Relaxed crystal structures

Bi2MnSe4 (C2/m), relaxed in r2SCAN+rVV10:
{"group": "C2/m", "cell": {"a": 13.222, "b": 4.057, "c": 15.273, "beta": 115.55}, "sites": [["Bi", "4i", 0.2201, 0, 0.3714], ["Bi", "4i", 0.3518, 0, 0.1397], ["Mn", "2a", 0, 0, 0], ["Mn", "2c", 0, 0, 0.5], ["Se", "4i", 0.0143, 0, 0.1747], ["Se", "4i", 0.1663, 0, 0.6797], ["Se", "4i", 0.3425, 0, 0.9561], ["Se", "4i", 0.4015, 0, 0.557]]}

MnCr2Se4 (Fd-3m), relaxed in r2SCAN+rVV10:
{"group": "Fd-3m", "origin": 2, "cell": {"a": 10.614}, "sites": [["Mn", "8a", 0.125, 0.125, 0.125], ["Cr", "16d", 0.5, 0.5, 0.5], ["Se", "32e", 0.2606, 0.2606, 0.2606]]}

Na2MnSe3 (C2/m), relaxed in r2SCAN+rVV10:
{"group": "C2/m", "cell": {"a": 6.65, "b": 11.54, "c": 7.115, "beta": 108.67}, "sites": [["Mn", "4g", 0, 0.1679, 0], ["Na", "2b", 0, 0.5, 0], ["Na", "2c", 0, 0, 0.5], ["Na", "4h", 0, 0.6526, 0.5], ["Se", "4i", 0.1957, 0, 0.207], ["Se", "8j", 0.2595, 0.311, 0.2079]]}

MnCr2Se4 (C2/m), relaxed in r2SCAN+rVV10:
{"group": "I2/m", "cell": {"a": 6.281, "b": 3.677, "c": 12.04, "beta": 90.42}, "sites": [["Mn", "2a", 0, 0, 0], ["Cr", "4i", 0.9833, 0, 0.255], ["Se", "4i", 0.3361, 0, 0.3622], ["Se", "4i", 0.3357, 0, 0.8731]]}

MnFeSe2 (P-3m1), relaxed in r2SCAN:
{"group": "P-3m1", "cell": {"a": 3.739, "c": 6.143}, "sites": [["Mn", "1a", 0, 0, 0], ["Fe", "1b", 0, 0, 0.5], ["Se", "2d", "1/3", "2/3", 0.2567]]}

CoMn3Se4 (I-42m), relaxed in r2SCAN+rVV10:
{"group": "I-42m", "cell": {"a": 5.726, "c": 11.507}, "sites": [["Co", "2a", 0, 0, 0], ["Mn", "2b", 0, 0, 0.5], ["Mn", "4d", 0, 0.5, 0.25], ["Se", "8i", 0.242, 0.242, 0.1212]]}

Mn5Fe2Se8 (I-4m2), relaxed in r2SCAN+rVV10:
{"group": "I-4m2", "cell": {"a": 8.042, "c": 11.191}, "sites": [["Mn", "2b", 0, 0, 0.5], ["Mn", "8h", 0.2632, 0.7632, 0.25], ["Fe", "4f", 0, 0.5, -0.0072], ["Se", "8i", 0.2446, 0, 0.1108], ["Se", "8i", 0.2589, 0, 0.6243]]}

NaMnSe2 (C2/m), relaxed in r2SCAN:
{"group": "C2/m", "cell": {"a": 6.959, "b": 3.663, "c": 7.231, "beta": 110.44}, "sites": [["Mn", "2a", 0, 0, 0], ["Na", "2d", 0, 0.5, 0.5], ["Se", "4i", 0.2877, 0, 0.7912]]}

Mn3Cr3Se8 (R-3m), relaxed in r2SCAN+rVV10:
{"group": "R-3m", "cell": {"a": 7.521, "c": 18.477}, "sites": [["Mn", "3a", 0, 0, 0], ["Mn", "6c", 0, 0, 0.3751], ["Cr", "9d", 0.5, 0, 0.5], ["Se", "6c", 0, 0, 0.2395], ["Se", "18h", 0.1541, 0.8459, 0.0882]]}

BiCrSe3 (Pnma), relaxed in r2SCAN+rVV10:
{"group": "Pnma", "cell": {"a": 9.195, "b": 3.861, "c": 13.426}, "sites": [["Cr", "4c", 0.1588, 0.25, 0.0435], ["Bi", "4c", 0.0149, 0.25, 0.6614], ["Se", "4c", 0.1733, 0.25, 0.4821], ["Se", "4c", 0.2849, 0.25, 0.2117], ["Se", "4c", 0.4964, 0.25, 0.6062]]}
